Relaxed crystal structures

KMg4P3 (R-3m), relaxed in LAK:
{"group": "R-3m", "cell": {"a": 4.273, "c": 35.081}, "sites": [["K", "3a", 0, 0, 0], ["Mg", "6c", 0, 0, 0.1972], ["Mg", "6c", 0, 0, 0.4119], ["P", "3b", 0, 0, 0.5], ["P", "6c", 0, 0, 0.2675]]}

K2P3 (Fddd), relaxed in LAK:
{"group": "Fddd", "origin": 1, "cell": {"a": 18.652, "b": 14.736, "c": 8.321}, "sites": [["K", "16e", 0.1378, 0, 0], ["K", "16e", 0.625, 0, 0], ["P", "16f", 0, 0.1456, 0], ["P", "32h", -0.0025, 0.073, 0.2244]]}

KMg2Zn2P3 (R-3m), relaxed in LAK:
{"group": "R-3m", "cell": {"a": 4.09, "c": 36.156}, "sites": [["K", "3a", 0, 0, 0], ["Mg", "6c", 0, 0, 0.1977], ["Zn", "6c", 0, 0, 0.4069], ["P", "3b", 0, 0, 0.5], ["P", "6c", 0, 0, 0.2675]]}

MgZn2P2 (P42/nmc), relaxed in LAK:
{"group": "P4_2/nmc", "origin": 1, "cell": {"a": 8.24, "c": 11.641}, "sites": [["Mg", "8g", 0, 0.2282, 0.1115], ["Zn", "8g", 0, 0.2747, 0.3799], ["Zn", "8g", 0, 0.2447, 0.6393], ["P", "4c", 0, 0, 0.2545], ["P", "4d", 0, 0.5, 0.2425], ["P", "8f", 0.2602, 0.2602, 0]]}

MgP4 (P41212), relaxed in LAK:
{"group": "P4_12_12", "cell": {"a": 5.164, "c": 15.002}, "sites": [["Mg", "4a", 0.7982, 0.7982, 0], ["P", "8b", 0.0015, 0.0981, 0.1249], ["P", "8b", 0.1855, 0.413, 0.0507]]}
